Relaxed structures from a DFT study of the reaction Si-H* + Hf(MeCp)2Me(OMe) → Si-Hf(MeCp)2(OMe)* + CH4 (ligand exchange on a hydrogen-ended surface) on Si(100)-(2×1), with one H on each dimer atom

They can include metastable forms and reference structures, such as a clean host or a free molecule. Learned potentials proposed many of the starting structures, and made any amorphous part.

A slab (C14H44HfOSi56), relaxed in r2SCAN+rVV10 with the first 32 atoms held:
116
Lattice="10.8715 0 0 0 10.8715 0 0 0 30" pbc="T T F"
H 0.806 0.806 6.005
H 6.239 0.804 6
H 1.912 1.912 6.005
H 7.35 1.914 6
H 3.524 3.524 6.005
H 8.957 3.522 6
H 4.63 4.63 6.005
H 10.068 4.632 6
H 0.804 6.239 6
H 6.242 6.242 6.005
H 7.348 7.348 6.005
H 1.914 7.35 6
H 3.522 8.957 6
H 8.959 8.959 6.005
H 4.632 10.068 6
H 10.066 10.066 6.005
Si 0 0 6.928
Si 5.436 0 6.928
Si 2.718 2.718 6.928
Si 8.154 2.718 6.928
Si 0 5.436 6.928
Si 5.436 5.436 6.928
Si 2.718 8.154 6.928
Si 8.154 8.154 6.928
Si 4.077 1.359 8.287
Si 9.513 1.359 8.287
Si 1.359 4.077 8.287
Si 6.795 4.077 8.287
Si 4.077 6.795 8.287
Si 9.513 6.795 8.287
Si 1.359 9.513 8.287
Si 6.795 9.513 8.287
Si 8.13 0.024 9.644
Si 5.46 2.693 9.643
Si 10.849 2.74 9.643
Si 8.176 5.413 9.642
Si 2.695 5.458 9.643
Si 0.021 8.132 9.644
Si 5.412 8.178 9.643
Si 2.743 10.849 9.642
Si 1.361 1.359 10.916
Si 4.076 4.073 10.916
Si 6.795 6.796 10.916
Si 9.511 9.515 10.92
Si 6.793 1.357 11.088
Si 9.509 4.074 11.082
Si 1.358 6.796 11.081
Si 4.08 9.518 11.085
Si 0.004 0.001 12.232
Si 2.72 2.714 12.236
Si 5.437 5.432 12.227
Si 8.147 8.159 12.235
Si 5.436 0.002 12.496
Si 8.153 2.715 12.488
Si 10.868 5.434 12.477
Si 2.718 8.159 12.478
Si 9.591 1.279 13.725
Si 3.999 1.435 13.74
Si 1.43 4.001 13.717
Si 6.716 4.151 13.727
Si 4.152 6.72 13.709
Si 9.436 6.871 13.713
Si 6.872 9.44 13.741
Si 1.285 9.589 13.725
Si 0.508 2.212 14.942
Si 4.911 3.243 14.942
Si 3.213 4.943 14.93
Si 7.648 5.945 14.931
Si 5.937 7.638 14.937
Si 10.368 8.653 14.937
Si 8.673 10.36 14.947
Si 2.208 0.505 14.953
H 0.143 2.601 16.338
H 2.838 5.324 16.325
H 8.035 5.576 16.322
H 5.538 7.978 16.333
H 10.746 8.264 16.329
H 8.333 10.734 16.344
H 2.572 0.127 16.351
H 5.26 2.901 16.35
H 6.306 0.985 17.058
H 6.101 10.106 17.106
H 7.416 3.283 17.279
H 10.465 10.772 17.426
H 8.815 2.237 17.499
C 5.979 0.153 17.689
H 7.791 8.019 17.68
H 4.905 0.281 17.866
C 8.208 3.011 17.976
H 8.847 3.887 18.116
C 10.267 10.835 18.505
H 7.661 6.572 18.679
C 7.953 7.626 18.687
H 10.599 0.954 18.845
H 5.173 8.597 18.757
O 8.921 10.625 18.764
H 5.447 2.627 18.922
H 9.022 7.682 18.893
H 0.015 10.077 19.001
C 7.638 2.547 19.277
Hf 7.198 0.054 19.592
C 6.263 2.403 19.592
C 5.82 8.794 19.598
C 7.172 8.39 19.704
C 8.37 2.137 20.415
H 9.447 2.109 20.494
C 5.463 9.501 20.771
C 6.149 1.903 20.908
C 7.651 8.867 20.949
H 4.498 9.938 20.979
H 8.659 8.741 21.32
H 5.229 1.693 21.433
C 7.46 1.731 21.418
C 6.596 9.542 21.611
H 7.722 1.378 22.403
H 6.651 10.006 22.583

A slab (C14H44HfOSi56), relaxed in r2SCAN+rVV10 with the first 32 atoms held:
116
Lattice="10.8715 0 0 0 10.8715 0 0 0 30" pbc="T T F"
H 0.806 0.806 6.005
H 6.239 0.804 6
H 1.912 1.912 6.005
H 7.35 1.914 6
H 3.524 3.524 6.005
H 8.957 3.522 6
H 4.63 4.63 6.005
H 10.068 4.632 6
H 0.804 6.239 6
H 6.242 6.242 6.005
H 7.348 7.348 6.005
H 1.914 7.35 6
H 3.522 8.957 6
H 8.959 8.959 6.005
H 4.632 10.068 6
H 10.066 10.066 6.005
Si 0 0 6.928
Si 5.436 0 6.928
Si 2.718 2.718 6.928
Si 8.154 2.718 6.928
Si 0 5.436 6.928
Si 5.436 5.436 6.928
Si 2.718 8.154 6.928
Si 8.154 8.154 6.928
Si 4.077 1.359 8.287
Si 9.513 1.359 8.287
Si 1.359 4.077 8.287
Si 6.795 4.077 8.287
Si 4.077 6.795 8.287
Si 9.513 6.795 8.287
Si 1.359 9.513 8.287
Si 6.795 9.513 8.287
Si 8.13 0.023 9.645
Si 5.459 2.693 9.643
Si 10.848 2.742 9.643
Si 8.176 5.414 9.642
Si 2.695 5.458 9.645
Si 0.021 8.131 9.644
Si 5.413 8.178 9.643
Si 2.744 10.848 9.641
Si 1.363 1.36 10.912
Si 4.077 4.074 10.918
Si 6.796 6.797 10.918
Si 9.51 9.511 10.92
Si 6.792 1.358 11.087
Si 9.511 4.078 11.082
Si 1.357 6.795 11.084
Si 4.08 9.516 11.084
Si 0.007 0 12.224
Si 2.719 2.714 12.235
Si 5.438 5.433 12.228
Si 8.15 8.155 12.241
Si 5.435 0.001 12.494
Si 8.151 2.721 12.483
Si 10.868 5.436 12.484
Si 2.719 8.157 12.479
Si 9.596 1.286 13.709
Si 3.997 1.433 13.736
Si 1.432 4.001 13.721
Si 6.718 4.156 13.728
Si 4.152 6.719 13.712
Si 9.432 6.867 13.729
Si 6.869 9.438 13.739
Si 1.287 9.592 13.721
Si 0.505 2.211 14.941
Si 4.917 3.236 14.936
Si 3.219 4.937 14.934
Si 5.935 7.639 14.942
Si 10.374 8.657 14.937
Si 8.681 10.366 14.925
Si 2.207 0.506 14.955
Si 7.644 5.941 14.956
H 0.115 2.596 16.331
H 5.278 2.876 16.334
H 2.847 5.318 16.33
H 5.527 7.998 16.331
H 10.748 8.288 16.335
H 8.343 10.769 16.318
H 2.57 0.123 16.35
H 8.017 5.563 16.352
H 6.053 0.05 16.705
H 7.585 2.222 16.911
H 7.431 8.698 17.566
C 5.593 0.073 17.699
H 4.87 0.896 17.698
H 5.022 10.016 17.81
C 7.693 2.325 17.981
H 9.662 10.014 18.258
H 9.743 1.56 18.356
H 5.719 3.166 18.602
C 7.721 8.976 18.568
C 8.822 1.972 18.739
C 6.711 2.833 18.873
H 5.117 8.033 18.892
C 8.89 9.678 18.932
Hf 6.992 0.367 19.449
C 6.974 8.695 19.74
C 5.698 7.922 19.808
H 5.902 6.855 19.937
C 8.527 2.233 20.105
C 7.232 2.807 20.182
C 8.868 9.855 20.337
H 5.077 8.244 20.645
O 5.584 0.469 20.767
C 7.693 9.24 20.829
H 9.195 2.084 20.941
H 9.621 10.353 20.928
H 5.461 3.187 21.318
C 6.543 3.284 21.415
H 3.809 10.582 21.445
H 6.774 4.336 21.603
C 4.788 0.037 21.816
H 7.378 9.218 21.863
H 6.854 2.713 22.292
H 5.243 10.065 22.353
H 4.622 0.845 22.539

A slab (C14H44HfOSi56), relaxed in r2SCAN+rVV10 with the first 32 atoms held:
116
Lattice="10.8715 0 0 0 10.8715 0 0 0 30" pbc="T T F"
H 0.806 0.806 6.005
H 6.239 0.804 6
H 1.912 1.912 6.005
H 7.35 1.914 6
H 3.524 3.524 6.005
H 8.957 3.522 6
H 4.63 4.63 6.005
H 10.068 4.632 6
H 0.804 6.239 6
H 6.242 6.242 6.005
H 7.348 7.348 6.005
H 1.914 7.35 6
H 3.522 8.957 6
H 8.959 8.959 6.005
H 4.632 10.068 6
H 10.066 10.066 6.005
Si 0 0 6.928
Si 5.436 0 6.928
Si 2.718 2.718 6.928
Si 8.154 2.718 6.928
Si 0 5.436 6.928
Si 5.436 5.436 6.928
Si 2.718 8.154 6.928
Si 8.154 8.154 6.928
Si 4.077 1.359 8.287
Si 9.513 1.359 8.287
Si 1.359 4.077 8.287
Si 6.795 4.077 8.287
Si 4.077 6.795 8.287
Si 9.513 6.795 8.287
Si 1.359 9.513 8.287
Si 6.795 9.513 8.287
Si 8.13 0.023 9.645
Si 5.459 2.693 9.643
Si 10.848 2.742 9.643
Si 8.176 5.414 9.642
Si 2.695 5.458 9.645
Si 0.021 8.131 9.644
Si 5.413 8.178 9.643
Si 2.744 10.848 9.641
Si 1.363 1.361 10.912
Si 4.077 4.074 10.918
Si 6.796 6.797 10.918
Si 9.51 9.511 10.92
Si 6.792 1.358 11.086
Si 9.511 4.079 11.082
Si 1.357 6.795 11.084
Si 4.08 9.516 11.084
Si 0.007 0 12.223
Si 2.719 2.714 12.236
Si 5.438 5.433 12.228
Si 8.149 8.156 12.241
Si 5.435 0.001 12.493
Si 8.151 2.721 12.482
Si 10.868 5.436 12.484
Si 2.719 8.157 12.479
Si 9.597 1.287 13.706
Si 3.997 1.433 13.737
Si 1.432 4.001 13.723
Si 6.718 4.155 13.727
Si 4.152 6.718 13.712
Si 9.432 6.868 13.73
Si 6.867 9.438 13.74
Si 1.287 9.593 13.721
Si 0.504 2.211 14.94
Si 4.918 3.236 14.937
Si 3.219 4.938 14.936
Si 5.935 7.638 14.942
Si 10.373 8.658 14.937
Si 8.681 10.368 14.922
Si 2.207 0.506 14.954
Si 7.645 5.941 14.955
H 2.571 0.125 16.35
H 0.112 2.593 16.331
H 5.28 2.876 16.335
H 2.849 5.319 16.332
H 5.526 7.992 16.333
H 10.745 8.293 16.337
H 8.344 10.776 16.314
H 8.017 5.562 16.351
H 6.064 0.058 16.702
H 7.581 2.228 16.943
H 7.453 8.687 17.531
C 5.602 0.049 17.695
H 4.87 0.863 17.714
H 5.044 9.983 17.78
C 7.687 2.313 18.014
H 9.674 10.019 18.225
H 9.742 1.56 18.378
C 7.746 8.956 18.534
H 5.704 3.123 18.646
C 8.818 1.957 18.768
C 6.697 2.794 18.914
C 8.911 9.666 18.9
H 5.074 8.101 18.957
Hf 7 0.324 19.45
H 5.967 6.783 19.702
C 7.013 8.648 19.708
C 5.751 7.853 19.776
C 8.517 2.19 20.138
C 7.217 2.749 20.222
C 8.899 9.821 20.307
H 5.223 8.022 20.715
O 5.594 0.387 20.772
C 7.734 9.187 20.799
H 9.651 10.319 20.898
H 9.184 2.031 20.973
H 5.441 3.059 21.375
C 6.52 3.185 21.467
H 3.817 10.51 21.457
H 6.723 4.239 21.675
H 7.426 9.148 21.834
C 4.81 10.8 21.82
H 6.853 2.607 22.33
H 5.257 9.927 22.312
H 4.678 0.71 22.578

A slab (C14H44HfOSi56), relaxed in r2SCAN+rVV10 with the first 32 atoms held:
116
Lattice="10.8715 0 0 0 10.8715 0 0 0 30" pbc="T T F"
H 0.806 0.806 6.006
H 6.239 0.804 6
H 1.912 1.912 6.006
H 7.35 1.914 6
H 3.524 3.524 6.006
H 8.957 3.522 6
H 4.63 4.63 6.006
H 10.068 4.632 6
H 0.804 6.239 6
H 6.242 6.242 6.006
H 7.348 7.348 6.006
H 1.914 7.35 6
H 3.522 8.957 6
H 8.959 8.959 6.006
H 4.632 10.068 6
H 10.066 10.066 6.006
Si 0 0 6.928
Si 5.436 0 6.928
Si 2.718 2.718 6.928
Si 8.154 2.718 6.928
Si 0 5.436 6.928
Si 5.436 5.436 6.928
Si 2.718 8.154 6.928
Si 8.154 8.154 6.928
Si 4.077 1.359 8.287
Si 9.513 1.359 8.287
Si 1.359 4.077 8.287
Si 6.795 4.077 8.287
Si 4.077 6.795 8.287
Si 9.513 6.795 8.287
Si 1.359 9.513 8.287
Si 6.795 9.513 8.287
Si 8.131 0.026 9.644
Si 5.46 2.696 9.644
Si 10.845 2.742 9.642
Si 8.176 5.413 9.643
Si 2.697 5.459 9.644
Si 0.023 8.131 9.643
Si 5.413 8.175 9.643
Si 2.743 10.848 9.641
Si 1.358 1.358 10.909
Si 4.082 4.08 10.92
Si 6.792 6.791 10.92
Si 9.513 9.514 10.916
Si 6.798 1.365 11.086
Si 9.506 4.074 11.084
Si 1.358 6.793 11.082
Si 4.08 9.514 11.081
Si 0.004 0 12.229
Si 2.712 2.721 12.222
Si 5.445 5.428 12.247
Si 8.149 8.157 12.227
Si 5.44 0.003 12.479
Si 8.151 2.722 12.5
Si 10.865 5.433 12.478
Si 2.721 8.153 12.477
Si 9.596 1.281 13.722
Si 3.996 1.439 13.706
Si 1.427 3.998 13.717
Si 4.153 6.722 13.719
Si 9.43 6.87 13.712
Si 6.874 9.443 13.724
Si 1.289 9.586 13.718
Si 6.721 4.153 13.763
Si 2.222 0.503 14.933
Si 0.516 2.2 14.938
Si 4.899 3.228 14.938
Si 3.209 4.937 14.931
Si 5.935 7.659 14.941
Si 10.372 8.648 14.927
Si 8.681 10.356 14.931
Si 7.646 5.965 14.957
H 2.619 0.131 16.326
H 0.151 2.563 16.336
H 5.204 2.831 16.34
H 2.83 5.309 16.329
H 5.543 8.043 16.33
H 10.743 8.256 16.32
H 8.345 10.729 16.33
H 8.042 5.644 16.358
H 7.637 2.107 16.552
H 6.15 0.157 17.145
H 8.869 3.221 17.154
C 7.908 2.754 17.394
H 7.164 3.555 17.437
H 0.312 0.036 17.576
H 8.028 9.038 17.816
C 6.172 0.25 18.221
H 0.015 3.953 18.278
C 10.736 10.657 18.547
H 5.03 2.136 18.566
H 10.646 9.566 18.603
O 9.495 0.393 18.675
H 6.787 8.127 18.678
C 7.498 8.953 18.766
H 0.763 2.486 18.909
C 5.575 1.299 18.974
C 6.79 10.22 19.112
C 0.271 3.417 19.193
H 0.559 0.113 19.332
Hf 8.091 1.553 19.296
H 8.518 4.724 19.294
H 8.227 8.689 19.535
H 1 4.025 19.735
C 9.93 3.176 20.031
C 8.724 3.916 19.98
C 5.832 1.052 20.333
C 6.619 10.745 20.42
C 9.781 2.205 21.049
C 7.84 3.413 20.96
H 5.515 1.664 21.163
H 6.845 3.777 21.162
H 10.519 1.464 21.323
H 6.979 10.283 21.329
C 8.494 2.344 21.621
H 8.088 1.746 22.422

A slab (C13H40HfOSi56), relaxed in r2SCAN+rVV10 with the first 32 atoms held:
111
Lattice="10.8715 0 0 0 10.8715 0 0 0 30" pbc="T T F"
H 0.806 0.806 6.005
H 6.239 0.804 6
H 1.912 1.912 6.005
H 7.35 1.914 6
H 3.524 3.524 6.005
H 8.957 3.522 6
H 4.63 4.63 6.005
H 10.068 4.632 6
H 0.804 6.239 6
H 6.242 6.242 6.005
H 7.348 7.348 6.005
H 1.914 7.35 6
H 3.522 8.957 6
H 8.959 8.959 6.005
H 4.632 10.068 6
H 10.066 10.066 6.005
Si 0 0 6.928
Si 5.436 0 6.928
Si 2.718 2.718 6.928
Si 8.154 2.718 6.928
Si 0 5.436 6.928
Si 5.436 5.436 6.928
Si 2.718 8.154 6.928
Si 8.154 8.154 6.928
Si 4.077 1.359 8.287
Si 9.513 1.359 8.287
Si 1.359 4.077 8.287
Si 6.795 4.077 8.287
Si 4.077 6.795 8.287
Si 9.513 6.795 8.287
Si 1.359 9.513 8.287
Si 6.795 9.513 8.287
Si 8.129 0.024 9.647
Si 5.465 2.688 9.646
Si 10.844 2.74 9.64
Si 8.174 5.409 9.647
Si 2.694 5.459 9.638
Si 0.018 8.135 9.64
Si 5.416 8.18 9.641
Si 2.745 10.851 9.647
Si 1.35 1.358 10.914
Si 4.078 4.074 10.906
Si 6.797 6.804 10.918
Si 9.51 9.514 10.922
Si 6.798 1.355 11.101
Si 9.491 4.048 11.087
Si 1.355 6.796 11.069
Si 4.107 9.534 11.086
Si 10.857 0.011 12.239
Si 2.715 2.717 12.218
Si 5.435 5.436 12.217
Si 8.148 8.166 12.246
Si 10.851 5.422 12.444
Si 2.73 8.173 12.438
Si 5.471 0.001 12.535
Si 8.154 2.682 12.533
Si 3.997 1.459 13.734
Si 1.402 3.998 13.679
Si 6.692 4.151 13.731
Si 4.145 6.745 13.675
Si 9.435 6.849 13.692
Si 1.306 9.593 13.678
Si 9.565 1.202 13.802
Si 6.95 9.456 13.804
Si 2.205 0.509 14.927
Si 0.499 2.217 14.928
Si 4.834 3.318 14.931
Si 3.149 4.999 14.877
Si 7.636 5.942 14.927
Si 5.931 7.648 14.916
Si 10.426 8.614 14.874
Si 8.732 10.29 15.187
H 6.101 0.629 15.894
H 8.045 2.502 16.008
H 0.059 8.116 16.186
H 2.596 0.107 16.317
H 0.167 2.651 16.317
H 2.773 5.379 16.275
H 8.009 5.56 16.326
H 5.497 7.98 16.308
H 5.084 3.065 16.373
C 6.513 1.065 16.791
C 7.53 2.065 16.851
H 8.845 7.756 17.211
Hf 8.477 0.005 17.911
H 9.509 3.6 18.01
C 6.108 0.783 18.102
O 10.198 0.824 18.139
H 1.368 0.961 18.103
C 8.675 8.369 18.082
H 0.723 9.313 18.054
C 7.74 2.414 18.195
H 6.452 8.476 18.165
H 5.359 0.063 18.392
H 0.533 7.653 18.594
C 7.405 8.73 18.603
C 8.677 3.457 18.7
C 0.519 1.197 18.752
H 8.158 4.415 18.798
C 0.287 8.688 18.836
H 0.535 2.275 18.948
C 6.906 1.573 18.982
C 9.679 8.868 18.952
H 0.655 0.668 19.704
H 9.08 3.194 19.679
H 0.774 8.941 19.778
C 7.617 9.47 19.782
C 9.015 9.569 19.987
H 6.83 1.601 20.059
H 6.853 9.89 20.417
H 9.504 10.083 20.803

A slab (C13H40HfOSi56), relaxed in r2SCAN+rVV10 with the first 32 atoms held:
111
Lattice="10.8715 0 0 0 10.8715 0 0 0 30" pbc="T T F"
H 0.806 0.806 6.005
H 6.239 0.804 6
H 1.912 1.912 6.005
H 7.35 1.914 6
H 3.524 3.524 6.005
H 8.957 3.522 6
H 4.63 4.63 6.005
H 10.068 4.632 6
H 0.804 6.239 6
H 6.242 6.242 6.005
H 7.348 7.348 6.005
H 1.914 7.35 6
H 3.522 8.957 6
H 8.959 8.959 6.005
H 4.632 10.068 6
H 10.066 10.066 6.005
Si 0 0 6.928
Si 5.436 0 6.928
Si 2.718 2.718 6.928
Si 8.154 2.718 6.928
Si 0 5.436 6.928
Si 5.436 5.436 6.928
Si 2.718 8.154 6.928
Si 8.154 8.154 6.928
Si 4.077 1.359 8.287
Si 9.513 1.359 8.287
Si 1.359 4.077 8.287
Si 6.795 4.077 8.287
Si 4.077 6.795 8.287
Si 9.513 6.795 8.287
Si 1.359 9.513 8.287
Si 6.795 9.513 8.287
Si 8.13 0.022 9.646
Si 5.465 2.688 9.644
Si 10.844 2.741 9.641
Si 8.174 5.41 9.648
Si 2.693 5.46 9.637
Si 0.018 8.134 9.64
Si 5.417 8.18 9.642
Si 2.745 10.851 9.647
Si 1.349 1.357 10.915
Si 4.077 4.075 10.902
Si 6.801 6.806 10.921
Si 9.51 9.512 10.923
Si 6.799 1.354 11.097
Si 9.493 4.053 11.087
Si 1.354 6.796 11.07
Si 4.105 9.532 11.086
Si 10.856 0.008 12.239
Si 2.716 2.719 12.214
Si 5.433 5.437 12.212
Si 8.152 8.166 12.254
Si 2.727 8.172 12.441
Si 5.471 -0.001 12.531
Si 8.156 2.683 12.524
Si 10.851 5.427 12.451
Si 4 1.458 13.725
Si 1.405 3.999 13.679
Si 6.693 4.148 13.719
Si 4.146 6.743 13.675
Si 9.442 6.856 13.71
Si 1.301 9.591 13.683
Si 9.564 1.206 13.796
Si 6.946 9.458 13.806
Si 2.212 0.508 14.919
Si 0.502 2.213 14.922
Si 4.84 3.313 14.922
Si 3.154 4.994 14.878
Si 7.635 5.932 14.921
Si 5.933 7.642 14.915
Si 10.421 8.63 14.9
Si 8.719 10.31 15.185
H 6.018 0.639 16.045
H 8.004 2.469 16.038
H 0.051 8.161 16.229
H 2.613 0.105 16.304
H 0.162 2.639 16.312
H 2.782 5.37 16.277
H 7.998 5.536 16.318
H 5.504 7.966 16.311
H 5.1 3.058 16.362
C 6.486 1.073 16.916
C 7.532 2.046 16.913
H 8.558 7.781 17.019
H 1.294 1.321 17.876
C 8.496 8.334 17.942
Hf 8.48 10.83 17.92
H 9.637 3.502 17.968
O 10.226 0.74 18.139
C 6.149 0.809 18.249
C 7.83 2.391 18.242
H 6.305 8.576 18.229
H 10.634 8.577 18.516
H 5.398 0.112 18.586
C 0.656 0.836 18.619
C 7.308 8.738 18.591
C 8.827 3.403 18.691
H 8.351 4.382 18.795
C 9.591 8.73 18.751
H 1.079 10.719 18.842
C 7.021 1.573 19.078
H 0.686 1.443 19.533
H 9.26 3.136 19.656
C 7.675 9.385 19.794
C 9.087 9.374 19.907
H 7.008 1.606 20.159
H 6.998 9.804 20.524
H 10.341 0.007 20.828
C 9.876 9.918 21.056
H 10.677 9.23 21.333
H 9.235 10.057 21.927

A slab (C13H40HfOSi56), relaxed in r2SCAN+rVV10 with the first 32 atoms held:
111
Lattice="10.8715 0 0 0 10.8715 0 0 0 30" pbc="T T F"
H 0.806 0.806 6.005
H 6.239 0.804 6
H 1.912 1.912 6.005
H 7.35 1.914 6
H 3.524 3.524 6.005
H 8.957 3.522 6
H 4.63 4.63 6.005
H 10.068 4.632 6
H 0.804 6.239 6
H 6.242 6.242 6.005
H 7.348 7.348 6.005
H 1.914 7.35 6
H 3.522 8.957 6
H 8.959 8.959 6.005
H 4.632 10.068 6
H 10.066 10.066 6.005
Si 0 0 6.928
Si 5.436 0 6.928
Si 2.718 2.718 6.928
Si 8.154 2.718 6.928
Si 0 5.436 6.928
Si 5.436 5.436 6.928
Si 2.718 8.154 6.928
Si 8.154 8.154 6.928
Si 4.077 1.359 8.287
Si 9.513 1.359 8.287
Si 1.359 4.077 8.287
Si 6.795 4.077 8.287
Si 4.077 6.795 8.287
Si 9.513 6.795 8.287
Si 1.359 9.513 8.287
Si 6.795 9.513 8.287
Si 8.13 0.024 9.647
Si 5.466 2.688 9.646
Si 10.845 2.737 9.641
Si 8.174 5.408 9.647
Si 2.695 5.459 9.638
Si 0.019 8.135 9.64
Si 5.414 8.181 9.64
Si 2.744 10.852 9.648
Si 1.349 1.356 10.919
Si 4.08 4.075 10.906
Si 6.796 6.803 10.914
Si 9.511 9.515 10.923
Si 6.798 1.355 11.101
Si 9.492 4.046 11.086
Si 1.357 6.799 11.069
Si 4.105 9.534 11.086
Si 10.859 0.005 12.247
Si 2.718 2.718 12.217
Si 5.436 5.437 12.217
Si 8.143 8.167 12.239
Si 10.852 5.423 12.438
Si 2.731 8.174 12.444
Si 5.471 -0.001 12.532
Si 8.153 2.682 12.535
Si 4.003 1.461 13.731
Si 1.409 4.008 13.676
Si 6.695 4.156 13.734
Si 4.155 6.75 13.678
Si 9.432 6.847 13.678
Si 1.304 9.589 13.693
Si 9.568 1.203 13.806
Si 6.951 9.459 13.801
Si 2.212 0.516 14.927
Si 0.507 2.222 14.917
Si 4.836 3.319 14.93
Si 3.155 5.004 14.877
Si 7.645 5.948 14.927
Si 5.937 7.653 14.927
Si 10.411 8.599 14.875
Si 8.733 10.292 15.187
H 7.495 2.033 15.893
H 5.635 0.078 16.011
H 0.035 8.095 16.188
H 2.595 0.143 16.326
H 0.176 2.656 16.31
H 2.778 5.38 16.275
H 8.046 5.558 16.317
H 5.501 7.985 16.316
H 5.089 3.069 16.373
C 7.063 1.619 16.792
C 6.068 0.598 16.853
H 0.395 10.189 17.215
Hf 8.137 10.538 17.91
H 4.555 9.476 18.026
C 7.343 2.029 18.101
H 7.14 6.775 18.089
H 9.705 7.427 18.076
O 7.326 8.811 18.138
C 10.649 10.356 18.084
C 5.721 0.389 18.198
H 10.525 1.708 18.162
H 8.057 2.784 18.39
C 10.277 0.754 18.601
H 0.505 7.635 18.573
C 4.684 10.319 18.706
C 6.96 7.621 18.76
C 10.345 7.872 18.84
H 3.72 10.829 18.788
C 6.558 1.228 18.982
H 5.895 7.627 19.015
C 10.154 9.351 18.953
H 7.538 7.461 19.679
H 4.942 9.932 19.693
C 9.534 0.538 19.779
H 10.121 7.387 19.791
C 9.445 10.011 19.986
H 6.529 1.306 20.06
H 9.108 1.3 20.412
H 8.932 9.52 20.801

A slab (C13H40HfOSi56), relaxed in r2SCAN+rVV10 with the first 32 atoms held:
111
Lattice="10.8715 0 0 0 10.8715 0 0 0 30" pbc="T T F"
H 0.806 0.806 6.006
H 6.239 0.804 6
H 1.912 1.912 6.006
H 7.35 1.914 6
H 3.524 3.524 6.006
H 8.957 3.522 6
H 4.63 4.63 6.006
H 10.068 4.632 6
H 0.804 6.239 6
H 6.242 6.242 6.006
H 7.348 7.348 6.006
H 1.914 7.35 6
H 3.522 8.957 6
H 8.959 8.959 6.006
H 4.632 10.068 6
H 10.066 10.066 6.006
Si 0 0 6.928
Si 5.436 0 6.928
Si 2.718 2.718 6.928
Si 8.154 2.718 6.928
Si 0 5.436 6.928
Si 5.436 5.436 6.928
Si 2.718 8.154 6.928
Si 8.154 8.154 6.928
Si 4.077 1.359 8.287
Si 9.513 1.359 8.287
Si 1.359 4.077 8.287
Si 6.795 4.077 8.287
Si 4.077 6.795 8.287
Si 9.513 6.795 8.287
Si 1.359 9.513 8.287
Si 6.795 9.513 8.287
Si 8.132 0.024 9.647
Si 5.466 2.689 9.645
Si 10.845 2.737 9.643
Si 8.174 5.409 9.647
Si 2.694 5.461 9.638
Si 0.02 8.136 9.641
Si 5.414 8.181 9.641
Si 2.743 10.852 9.648
Si 1.348 1.353 10.922
Si 4.079 4.076 10.904
Si 6.797 6.804 10.915
Si 9.513 9.516 10.924
Si 6.801 1.356 11.098
Si 9.494 4.049 11.087
Si 1.357 6.799 11.071
Si 4.101 9.532 11.087
Si 2.717 2.721 12.214
Si 5.436 5.438 12.216
Si 8.146 8.168 12.239
Si 10.859 0.003 12.254
Si 10.853 5.426 12.443
Si 8.155 2.684 12.532
Si 2.727 8.174 12.45
Si 5.471 10.87 12.523
Si 4.007 1.461 13.719
Si 1.411 4.008 13.678
Si 6.697 4.156 13.729
Si 4.155 6.749 13.679
Si 9.433 6.852 13.686
Si 1.299 9.584 13.708
Si 9.568 1.209 13.807
Si 6.947 9.461 13.793
Si 2.224 0.517 14.92
Si 0.513 2.22 14.918
Si 4.841 3.313 14.923
Si 3.16 5 14.879
Si 7.644 5.946 14.925
Si 5.939 7.654 14.921
Si 10.397 8.607 14.899
Si 8.714 10.306 15.181
H 7.425 2.066 16.022
H 5.628 0.051 16.068
H 10.867 8.108 16.229
H 2.619 0.152 16.318
H 0.19 2.644 16.315
H 2.785 5.372 16.278
H 8.042 5.549 16.312
H 5.51 7.997 16.31
H 5.096 3.051 16.363
C 6.057 0.542 16.93
C 7.014 1.6 16.905
H 0.366 10.525 17.013
Hf 8.181 10.511 17.915
C 10.684 10.561 17.938
H 6.666 6.863 17.97
H 4.669 9.286 18.042
O 7.428 8.754 18.131
C 7.297 1.956 18.23
C 5.74 0.252 18.268
H 10.386 1.87 18.251
H 7.987 2.723 18.546
H 10.478 8.41 18.482
C 10.251 0.859 18.602
C 7.313 7.458 18.622
H 8.291 6.961 18.675
C 10.311 9.448 18.73
C 4.754 10.114 18.746
H 3.765 10.569 18.849
C 6.56 1.082 19.081
H 6.87 7.466 19.625
H 5.039 9.707 19.718
C 9.602 0.462 19.795
C 9.646 9.92 19.886
H 6.543 1.109 20.161
H 9.16 1.122 20.528
H 9.058 8.046 20.747
C 9.131 9.097 21.022
H 8.145 9.431 21.352
H 9.805 9.169 21.88
